Relaxed structures: Fm-3m NbN(100) on R-3m RbSmSe2(10-14)

12 cells of NbN(100) on 3 of RbSmSe2(10-14), with [011] along [20-2-1]; the film is strained by +3.3% and −0.1% in the plane and −0.3% along its normal. The learned potential PET-MAD placed the film on the substrate, for up to three pairs of terminations. DFT then relaxed up to 6 Å on each side of the interface, with the rest of the substrate held and the rest of the film rigid, and the same atoms of each slab alone.

The interface (72 N, 72 Nb, 18 Rb, 36 Se and 18 Sm atoms), relaxed in r2SCAN+rVV10:
216
Lattice="0 9.3315 0 -12.867 0 0 0 0 43.2" pbc="T T F"
Se -12.866 2.338 6.822
Se -8.577 2.338 6.822
Se -4.288 2.338 6.822
Rb -10.718 8.867 6.847
Rb -6.429 8.867 6.847
Rb -2.14 8.867 6.847
Sm -10.724 4.131 7.29
Sm -6.435 4.131 7.29
Sm -2.146 4.131 7.29
Se -8.579 6.13 7.265
Se -4.29 6.13 7.265
Se -0.001 6.13 7.265
Se -10.723 4.208 10.035
Se -6.434 4.208 10.035
Se -2.145 4.208 10.035
Rb -8.579 1.467 10.109
Rb -4.29 1.467 10.109
Rb -0.001 1.467 10.109
Sm -8.579 6.205 10.134
Sm -4.291 6.205 10.134
Sm -0.002 6.205 10.134
Se -10.725 8.131 10.347
Se -6.436 8.131 10.347
Se -2.147 8.131 10.347
Se -8.578 6.077 13.029
Se -4.289 6.077 13.029
Se 0 6.077 13.029
Rb -10.723 3.417 13.234
Rb -6.433 3.417 13.234
Rb -2.144 3.417 13.234
Sm -10.723 8.083 13.234
Sm -6.433 8.083 13.234
Sm -2.144 8.083 13.234
Se -8.578 0.758 13.438
Se -4.289 0.758 13.438
Se 0 0.758 13.438
Se -10.723 8.048 16.177
Se -6.433 8.048 16.177
Se -2.144 8.048 16.177
Sm -8.578 0.723 16.382
Sm -4.289 0.723 16.382
Sm 0 0.723 16.382
Rb -8.578 5.389 16.382
Rb -4.289 5.389 16.382
Rb 0 5.389 16.382
Se -10.723 2.729 16.586
Se -6.433 2.729 16.586
Se -2.144 2.729 16.586
Se -8.58 0.67 19.294
Se -4.289 0.681 19.296
Se 0.001 0.687 19.312
Rb -10.703 7.317 19.443
Rb -6.449 7.319 19.442
Sm -10.699 2.702 19.509
Sm -6.448 2.696 19.502
Sm -2.154 2.716 19.563
Rb -2.147 7.308 19.559
Se -12.847 4.665 19.749
Se -8.568 4.657 19.669
Se -4.32 4.669 19.762
Se -10.608 2.616 22.518
Se -6.523 2.56 22.509
Se -2.174 2.669 22.537
Rb -12.844 9.311 22.499
Rb -8.583 9.316 22.529
Rb -4.301 9.3 22.47
Sm -12.684 4.632 22.736
Sm -8.543 4.675 22.711
Se -10.617 6.655 22.659
Se -6.511 6.693 22.667
Sm -4.484 4.603 22.778
Se -2.15 6.5 22.944
N -11.998 4.555 25.119
N -8.465 4.634 25.122
N -5.135 4.567 25.177
N -5.169 1.424 25.286
N -2.045 4.431 25.341
N -2.057 1.292 25.366
N -11.685 1.435 25.357
N -8.527 1.448 25.434
Nb -6.752 2.872 25.368
Nb -10.201 3.12 25.375
Nb -10.354 6.166 25.363
Nb -6.842 6.398 25.383
N -11.926 7.703 25.358
N -5.17 7.708 25.382
N -8.548 7.764 25.441
Nb -3.453 2.875 25.526
Nb -3.47 6.134 25.521
Nb -0.773 6.162 25.528
Nb -0.543 2.838 25.566
N -2.099 7.827 25.635
Nb -10.26 9.142 25.632
Nb -6.792 9.272 25.629
Nb -3.71 9.232 25.693
Nb -0.439 9.299 25.713
Nb -8.565 4.506 27.246
Nb -11.639 4.623 27.311
Nb -5.429 4.623 27.308
Nb -8.551 1.698 27.532
Nb -2.118 4.686 27.536
Nb -11.748 1.356 27.595
Nb -2.216 1.512 27.606
Nb -5.274 1.555 27.57
N -10.245 3.031 27.593
N -6.883 3.073 27.6
N -0.456 3.064 27.599
N -3.764 3.193 27.62
N -6.985 6.032 27.604
N -10.042 6.143 27.576
N -3.876 6.143 27.644
N -0.327 6.141 27.636
Nb -11.624 7.737 27.556
Nb -8.353 7.674 27.615
Nb -5.472 7.701 27.579
N -6.983 0.095 27.663
N -3.733 9.159 27.704
N -0.604 9.212 27.726
N -9.967 9.298 27.663
Nb -2.102 7.514 27.764
N -8.432 4.71 29.649
N -2.224 4.495 29.743
N -11.719 4.62 29.674
N -8.58 1.411 29.787
N -5.532 1.495 29.767
N -1.946 1.512 29.788
N -11.724 1.704 29.784
Nb -3.771 2.842 29.828
Nb -7.134 3.088 29.838
Nb -10.014 3.154 29.843
N -5.327 4.605 29.787
Nb -10.077 5.99 29.827
Nb -3.564 6.133 29.806
Nb -0.576 6.062 29.815
Nb -6.879 6.333 29.838
N -11.734 7.526 29.767
N -8.699 7.715 29.781
N -5.142 7.723 29.777
Nb -6.937 9.056 29.786
Nb -10.365 9.268 29.803
Nb -0.216 9.288 29.849
Nb -3.725 0.169 29.866
Nb -0.504 3.239 29.852
N -2.063 7.822 29.874
Nb -11.756 1.491 31.963
Nb -8.54 1.491 31.963
Nb -5.323 1.491 31.963
Nb -2.106 1.491 31.963
N -10.148 3.047 31.963
N -6.931 3.047 31.963
N -3.715 3.047 31.963
N -0.498 3.047 31.963
Nb -11.756 4.602 31.963
Nb -8.54 4.602 31.963
Nb -5.323 4.602 31.963
Nb -2.106 4.602 31.963
N -10.148 6.157 31.963
N -6.931 6.157 31.963
N -3.715 6.157 31.963
N -0.498 6.157 31.963
Nb -11.756 7.712 31.963
Nb -8.54 7.712 31.963
Nb -5.323 7.712 31.963
Nb -2.106 7.712 31.963
N -10.148 9.268 31.963
N -6.931 9.268 31.963
N -3.715 9.268 31.963
N -0.498 9.268 31.963
N -11.75 1.496 34.118
N -8.534 1.496 34.118
N -5.317 1.496 34.118
N -2.1 1.496 34.118
N -11.75 4.606 34.118
N -8.534 4.606 34.118
N -5.317 4.606 34.118
N -2.1 4.606 34.118
N -11.75 7.717 34.118
N -8.534 7.717 34.118
N -5.317 7.717 34.118
N -2.1 7.717 34.118
Nb -10.143 3.049 34.285
Nb -6.926 3.049 34.285
Nb -3.71 3.049 34.285
Nb -0.493 3.049 34.285
Nb -10.143 6.16 34.285
Nb -6.926 6.16 34.285
Nb -3.71 6.16 34.285
Nb -0.493 6.16 34.285
Nb -10.143 9.27 34.285
Nb -6.926 9.27 34.285
Nb -3.71 9.27 34.285
Nb -0.493 9.27 34.285
Nb -11.754 1.494 36.205
Nb -8.538 1.494 36.205
Nb -5.321 1.494 36.205
Nb -2.104 1.494 36.205
Nb -11.754 4.605 36.205
Nb -8.538 4.605 36.205
Nb -5.321 4.605 36.205
Nb -2.104 4.605 36.205
Nb -11.754 7.715 36.205
Nb -8.538 7.715 36.205
Nb -5.321 7.715 36.205
Nb -2.104 7.715 36.205
N -10.142 3.051 36.472
N -6.925 3.051 36.472
N -3.708 3.051 36.472
N -0.492 3.051 36.472
N -10.142 6.162 36.472
N -6.925 6.162 36.472
N -3.708 6.162 36.472
N -0.492 6.162 36.472
N -10.142 9.272 36.472
N -6.925 9.272 36.472
N -3.708 9.272 36.472
N -0.492 9.272 36.472

The strained slab of Fm-3m NbN(100) alone (72 N and 72 Nb atoms), relaxed in r2SCAN+rVV10:
144
Lattice="0 9.3315 0 -12.867 0 0 0 0 25.6" pbc="T T F"
N -8.433 1.276 7.095
N -1.842 1.352 7.09
N -11.627 7.573 7.136
N -11.583 1.306 7.19
N -5.161 1.385 7.244
N -8.476 4.429 7.235
N -8.365 7.519 7.221
N -1.983 7.604 7.171
N -1.904 4.458 7.254
N -11.623 4.438 7.379
N -5.194 4.471 7.436
Nb -9.923 2.796 7.503
Nb -6.897 2.813 7.536
Nb -3.467 2.815 7.529
Nb -0.311 2.846 7.524
Nb -10.091 6.066 7.537
Nb -0.374 6.088 7.533
N -5.187 7.561 7.454
Nb -9.96 9.047 7.502
Nb -0.32 9.091 7.465
Nb -6.812 9.179 7.522
Nb -3.445 9.254 7.502
Nb -6.895 5.891 7.573
Nb -3.442 6.008 7.584
Nb -8.382 1.381 9.445
Nb -2.008 1.37 9.4
Nb -5.196 1.183 9.5
Nb -11.656 1.449 9.451
Nb -8.246 4.466 9.504
Nb -2.045 4.556 9.536
Nb -1.977 7.412 9.45
Nb -8.543 7.535 9.499
Nb -11.519 7.551 9.455
N -0.356 9.101 9.504
N -6.718 2.797 9.622
N -9.901 2.926 9.585
N -3.657 2.904 9.579
N -0.501 2.941 9.588
Nb -11.61 4.274 9.594
Nb -5.345 4.484 9.61
N -10.021 5.856 9.597
N -3.744 6.041 9.647
N -0.258 5.964 9.586
N -6.778 6.181 9.62
Nb -5.194 7.764 9.581
N -6.935 9.086 9.588
N -3.446 9.066 9.571
N -10.038 9.231 9.566
N -1.859 1.346 11.65
N -11.553 1.171 11.674
N -8.418 1.341 11.723
N -5.339 1.409 11.709
N -1.953 4.256 11.732
N -8.574 4.456 11.71
N -11.735 7.523 11.679
N -8.222 7.514 11.704
N -1.989 7.72 11.664
Nb -3.577 2.679 11.782
Nb -0.176 2.845 11.778
Nb -10.227 2.863 11.778
Nb -6.833 3.103 11.799
N -5.001 4.425 11.759
N -11.642 4.598 11.765
Nb -6.761 5.795 11.765
Nb -3.32 5.998 11.788
Nb -0.579 6.014 11.764
Nb -9.985 6.194 11.786
N -5.14 7.519 11.78
Nb -9.96 8.916 11.775
Nb -6.737 9.11 11.791
Nb -0.334 9.139 11.813
Nb -3.603 9.269 11.782
Nb -11.634 1.328 13.914
Nb -8.418 1.328 13.914
Nb -5.201 1.328 13.914
Nb -1.984 1.328 13.914
N -10.026 2.883 13.914
N -6.809 2.883 13.914
N -3.592 2.883 13.914
N -0.376 2.883 13.914
Nb -11.634 4.438 13.914
Nb -8.418 4.438 13.914
Nb -5.201 4.438 13.914
Nb -1.984 4.438 13.914
N -10.026 5.993 13.914
N -6.809 5.993 13.914
N -3.592 5.993 13.914
N -0.376 5.993 13.914
Nb -11.634 7.549 13.914
Nb -8.418 7.549 13.914
Nb -5.201 7.549 13.914
Nb -1.984 7.549 13.914
N -10.026 9.104 13.914
N -6.809 9.104 13.914
N -3.592 9.104 13.914
N -0.376 9.104 13.914
N -11.628 1.332 16.07
N -8.412 1.332 16.07
N -5.195 1.332 16.07
N -1.978 1.332 16.07
N -11.628 4.443 16.07
N -8.412 4.443 16.07
N -5.195 4.443 16.07
N -1.978 4.443 16.07
N -11.628 7.553 16.07
N -8.412 7.553 16.07
N -5.195 7.553 16.07
N -1.978 7.553 16.07
Nb -10.021 2.886 16.236
Nb -6.804 2.886 16.236
Nb -3.588 2.886 16.236
Nb -0.371 2.886 16.236
Nb -10.021 5.996 16.236
Nb -6.804 5.996 16.236
Nb -3.588 5.996 16.236
Nb -0.371 5.996 16.236
Nb -10.021 9.107 16.236
Nb -6.804 9.107 16.236
Nb -3.588 9.107 16.236
Nb -0.371 9.107 16.236
Nb -11.632 1.331 18.157
Nb -8.416 1.331 18.157
Nb -5.199 1.331 18.157
Nb -1.982 1.331 18.157
Nb -11.632 4.441 18.157
Nb -8.416 4.441 18.157
Nb -5.199 4.441 18.157
Nb -1.982 4.441 18.157
Nb -11.632 7.552 18.157
Nb -8.416 7.552 18.157
Nb -5.199 7.552 18.157
Nb -1.982 7.552 18.157
N -10.02 2.887 18.423
N -6.803 2.887 18.423
N -3.586 2.887 18.423
N -0.37 2.887 18.423
N -10.02 5.998 18.423
N -6.803 5.998 18.423
N -3.586 5.998 18.423
N -0.37 5.998 18.423
N -10.02 9.108 18.423
N -6.803 9.108 18.423
N -3.586 9.108 18.423
N -0.37 9.108 18.423
